Relaxed point defects in CuGaS2 (I-42d)

Each is one defect in a periodic cell, named by the atoms that it adds and removes. Nearby atoms may have rearranged, and its site needn't be the most stable one. Unless it was free, the lattice is the bulk crystal's, which may come from another functional.

One Cu vacancy (Cu15Ga16S32), relaxed in r2SCAN+rVV10:
63
Lattice="-10.5924 0 0 0 -10.5924 0 15.8886 15.8886 10.4822" pbc="T T T"
Ga -7.975 -7.972 0.033
Cu -5.296 -5.296 0
Cu 0 -5.296 0
Ga -2.617 -2.62 0.033
Cu -5.296 0 0
S -6.618 -6.62 1.307
S -1.319 -6.629 1.31
S -3.975 -3.972 1.307
S 1.319 -3.964 1.31
S -6.617 -1.33 1.31
S -1.288 -1.275 1.259
S -3.975 1.33 1.31
S 1.288 1.275 1.259
Ga -2.644 -5.297 2.613
Ga 2.644 -5.296 2.613
Cu -5.297 -2.649 2.619
Cu -0.026 -2.615 2.591
Ga -2.627 -0.034 2.582
Ga 2.627 0.034 2.582
Cu -5.296 2.649 2.619
Cu 0.026 2.615 2.591
S -1.319 -3.961 3.925
S 3.971 -3.971 3.934
S -3.972 -1.328 3.928
S 1.331 -1.325 3.92
S -1.331 1.325 3.92
S 3.972 1.328 3.928
S -3.971 3.971 3.934
S 1.319 3.961 3.925
Cu 2.645 -2.644 5.24
Ga 0 0 5.225
Ga 5.296 0 5.241
Cu -2.645 2.644 5.24
Cu 2.652 2.651 5.242
Ga 0 5.296 5.241
Cu 7.94 7.941 5.242
Ga 5.296 5.296 5.257
S 1.326 1.325 6.548
S 9.267 9.267 6.548
S 6.624 1.325 6.554
S 3.972 3.966 6.562
S 9.257 3.977 6.557
S 1.335 6.615 6.557
S 6.621 6.627 6.562
S 3.969 9.268 6.554
Ga 5.331 2.669 7.901
Ga 10.593 2.652 7.869
Cu 2.682 5.322 7.891
Cu 7.911 5.27 7.891
Ga 5.262 7.923 7.901
Ga 10.592 7.94 7.869
Cu 2.647 10.593 7.863
Cu 7.945 10.592 7.863
S 6.571 4.008 9.223
S 11.925 3.978 9.172
S 4.021 6.584 9.223
S 9.26 6.615 9.172
S 6.626 9.272 9.172
S 11.916 9.271 9.176
S 3.966 11.913 9.172
S 9.269 11.914 9.176
Ga 13.268 7.914 10.449
Ga 7.916 13.271 10.449
